Relaxed crystal structures

Sn4As2Se (R-3m), relaxed in r2SCAN+rVV10:
{"group": "R-3m", "cell": {"a": 3.971, "c": 39.699}, "sites": [["Sn", "6c", 0, 0, 0.198], ["Sn", "6c", 0, 0, 0.3814], ["As", "6c", 0, 0, 0.0964], ["Se", "3a", 0, 0, 0]]}

Sn4As2Se (I4/mmm), relaxed in r2SCAN+rVV10:
{"group": "I4/mmm", "cell": {"a": 5.794, "c": 11.105}, "sites": [["Sn", "4c", 0, 0.5, 0], ["Sn", "4e", 0, 0, 0.2769], ["As", "4d", 0, 0.5, 0.25], ["Se", "2a", 0, 0, 0]]}

Sn4As2Se (R-3m), relaxed in r2SCAN+rVV10:
{"group": "R-3m", "cell": {"a": 4.168, "c": 71.722}, "sites": [["Sn", "3a", 0, 0, 0], ["Sn", "6c", 0, 0, 0.0741], ["Se", "6c", 0, 0, 0.1424], ["Sn", "6c", 0, 0, 0.2152], ["Sn", "6c", 0, 0, 0.2894], ["As", "6c", 0, 0, 0.3573], ["As", "6c", 0, 0, 0.4274], ["Sn", "3b", 0, 0, 0.5]]}

Sn4As2Se (P-3m1), relaxed in r2SCAN+rVV10:
{"group": "P-3m1", "cell": {"a": 4.101, "c": 36.216}, "sites": [["Se", "1a", 0, 0, 0], ["Sn", "2d", "1/3", "2/3", 0.0496], ["Se", "2d", "2/3", "1/3", 0.0971], ["Sn", "2c", 0, 0, 0.1491], ["As", "2d", "1/3", "2/3", 0.1924], ["Sn", "2d", "2/3", "1/3", 0.2379], ["As", "2c", 0, 0, 0.2856], ["Sn", "2d", "1/3", "2/3", 0.3278], ["As", "2d", "2/3", "1/3", 0.378], ["Sn", "2c", 0, 0, 0.4192], ["Sn", "2d", "1/3", "2/3", 0.4754]]}

Sn4As2Se (R3m), relaxed in r2SCAN+rVV10:
{"group": "R3m", "cell": {"a": 4.171, "c": 36.161}, "sites": [["Sn", "3a", 0, 0, 0], ["As", "3a", 0, 0, 0.1403], ["Sn", "3a", 0, 0, 0.2733], ["Sn", "3a", 0, 0, 0.4324], ["As", "3a", 0, 0, 0.5694], ["Se", "3a", 0, 0, 0.7074], ["Sn", "3a", 0, 0, 0.8514]]}

Sn4As2Se (Cmcm), relaxed in r2SCAN+rVV10:
{"group": "Cmcm", "cell": {"a": 4.138, "b": 29.176, "c": 5.92}, "sites": [["Sn", "4c", 0, 0.0087, 0.25], ["Sn", "4c", 0, 0.1426, 0.25], ["Sn", "4c", 0, 0.2885, 0.25], ["Sn", "4c", 0, 0.4223, 0.25], ["As", "4c", 0, 0.5703, 0.25], ["Se", "4c", 0, 0.7132, 0.25], ["As", "4c", 0, 0.8583, 0.25]]}

Sn4As2Se (P4/nmm), relaxed in r2SCAN+rVV10:
{"group": "P4/nmm", "origin": 2, "cell": {"a": 4.15, "c": 20.63}, "sites": [["Sn", "2c", 0.25, 0.25, 0.01], ["As", "2c", 0.25, 0.25, 0.1417], ["Sn", "2c", 0.25, 0.25, 0.2846], ["Se", "2c", 0.25, 0.25, 0.4268], ["Sn", "2c", 0.25, 0.25, 0.5756], ["As", "2c", 0.25, 0.25, 0.7161], ["Sn", "2c", 0.25, 0.25, 0.85]]}

Sn4As2Se (C2/m), relaxed in r2SCAN+rVV10:
{"group": "C2/m", "cell": {"a": 18.245, "b": 4.14, "c": 15.489, "beta": 113.16}, "sites": [["Se", "2a", 0, 0, 0], ["Sn", "4i", 0.5707, 0, 0.1454], ["As", "4i", 0.1458, 0, 0.2873], ["Sn", "4i", 0.7147, 0, 0.4123], ["Sn", "4i", 0.4231, 0, 0.5096], ["As", "4i", 0.8572, 0, 0.3872], ["Sn", "4i", 0.2906, 0, 0.2381], ["Se", "4i", 0.7181, 0, 0.0983], ["Sn", "4i", 0.1411, 0, 0.9486], ["As", "4i", 0.5687, 0, 0.8071], ["Sn", "4i", -0.0035, 0, 0.6807]]}

Sn4As2Se (Cmcm), relaxed in r2SCAN+rVV10:
{"group": "Cmcm", "cell": {"a": 4.04, "b": 41.815, "c": 4.399}, "sites": [["As", "4c", 0, 0.0687, 0.25], ["Sn", "4c", 0, 0.1451, 0.25], ["Se", "4c", 0, 0.2133, 0.25], ["Sn", "4c", 0, 0.2872, 0.25], ["As", "4c", 0, 0.3547, 0.25], ["Sn", "4c", 0, 0.4197, 0.25], ["Sn", "4c", 0, 0.5226, 0.25]]}

Sn4As2Se (P-3m1), relaxed in r2SCAN+rVV10:
{"group": "P-3m1", "cell": {"a": 4.167, "c": 107.696}, "sites": [["Se", "1a", 0, 0, 0], ["Sn", "2d", "1/3", "2/3", 0.0163], ["Se", "2d", "2/3", "1/3", 0.0327], ["Sn", "2c", 0, 0, 0.049], ["Se", "2d", "1/3", "2/3", 0.0654], ["Sn", "2d", "2/3", "1/3", 0.0816], ["Se", "2c", 0, 0, 0.0981], ["Sn", "2d", "1/3", "2/3", 0.1142], ["Se", "2d", "2/3", "1/3", 0.1306], ["Sn", "2c", 0, 0, 0.1466], ["As", "2d", "1/3", "2/3", 0.1627], ["Sn", "2d", "2/3", "1/3", 0.1759], ["Sn", "2c", 0, 0, 0.196], ["As", "2d", "1/3", "2/3", 0.2092], ["Sn", "2d", "2/3", "1/3", 0.2252], ["As", "2c", 0, 0, 0.2411], ["Sn", "2d", "1/3", "2/3", 0.2544], ["Sn", "2d", "2/3", "1/3", 0.2744], ["As", "2c", 0, 0, 0.2876], ["Sn", "2d", "1/3", "2/3", 0.3037], ["As", "2d", "2/3", "1/3", 0.3196], ["Sn", "2c", 0, 0, 0.3329], ["Sn", "2d", "1/3", "2/3", 0.3529], ["As", "2d", "2/3", "1/3", 0.3662], ["Sn", "2c", 0, 0, 0.3822], ["As", "2d", "1/3", "2/3", 0.3981], ["Sn", "2d", "2/3", "1/3", 0.4115], ["Sn", "2c", 0, 0, 0.4314], ["As", "2d", "1/3", "2/3", 0.4447], ["Sn", "2d", "2/3", "1/3", 0.4607], ["As", "2c", 0, 0, 0.4767], ["Sn", "2d", "1/3", "2/3", 0.49]]}

Sn4As2Se (Cmcm), relaxed in r2SCAN+rVV10:
{"group": "Cmcm", "cell": {"a": 4.148, "b": 29.185, "c": 11.844}, "sites": [["Se", "4a", 0, 0, 0], ["As", "8f", 0, 0.144, -0.0019], ["Sn", "8f", 0, 0.2939, 0.0073], ["Sn", "8f", 0, 0.4274, -0.005], ["Sn", "4c", 0, 0.0024, 0.25], ["Sn", "4c", 0, 0.1366, 0.25], ["As", "4c", 0, 0.2835, 0.25], ["Se", "4c", 0, 0.4273, 0.25], ["As", "4c", 0, 0.5721, 0.25], ["Sn", "4c", 0, 0.7218, 0.25], ["Sn", "4c", 0, 0.8595, 0.25]]}

Sn4As2Se (P-1), relaxed in r2SCAN+rVV10:
{"group": "P-1", "cell": {"a": 7.14, "b": 7.152, "c": 7.174, "alpha": 99.93, "beta": 99.42, "gamma": 99.29}, "sites": [["Sn", "1a", 0, 0, 0], ["Sn", "1h", 0.5, 0.5, 0.5], ["Sn", "2i", 0.3543, 0.9197, 0.2337], ["Sn", "2i", 0.2054, 0.364, 0.9194], ["Sn", "2i", 0.9314, 0.214, 0.3714], ["As", "2i", 0.8563, 0.4283, 0.7087], ["As", "2i", 0.7055, 0.855, 0.419], ["Se", "2i", 0.4227, 0.707, 0.8584]]}

Sn4As2Se (R-3m), relaxed in r2SCAN+rVV10:
{"group": "R-3m", "cell": {"a": 4.104, "c": 37.81}, "sites": [["Sn", "6c", 0, 0, 0.1327], ["Sn", "6c", 0, 0, 0.38], ["As", "6c", 0, 0, 0.2403], ["Se", "3a", 0, 0, 0]]}

Sn4As2Se (R-3m), relaxed in r2SCAN+rVV10:
{"group": "R-3m", "cell": {"a": 4.162, "c": 143.862}, "sites": [["Sn", "3a", 0, 0, 0], ["Sn", "3b", 0, 0, 0.5], ["Sn", "6c", 0, 0, 0.037], ["Sn", "6c", 0, 0, 0.1422], ["Sn", "6c", 0, 0, 0.2154], ["Sn", "6c", 0, 0, 0.2525], ["Sn", "6c", 0, 0, 0.3553], ["Sn", "6c", 0, 0, 0.3922], ["Sn", "6c", 0, 0, 0.4292], ["As", "6c", 0, 0, 0.0709], ["As", "6c", 0, 0, 0.1059], ["As", "6c", 0, 0, 0.2864], ["As", "6c", 0, 0, 0.3214], ["Se", "6c", 0, 0, 0.1789], ["Se", "6c", 0, 0, 0.4633]]}
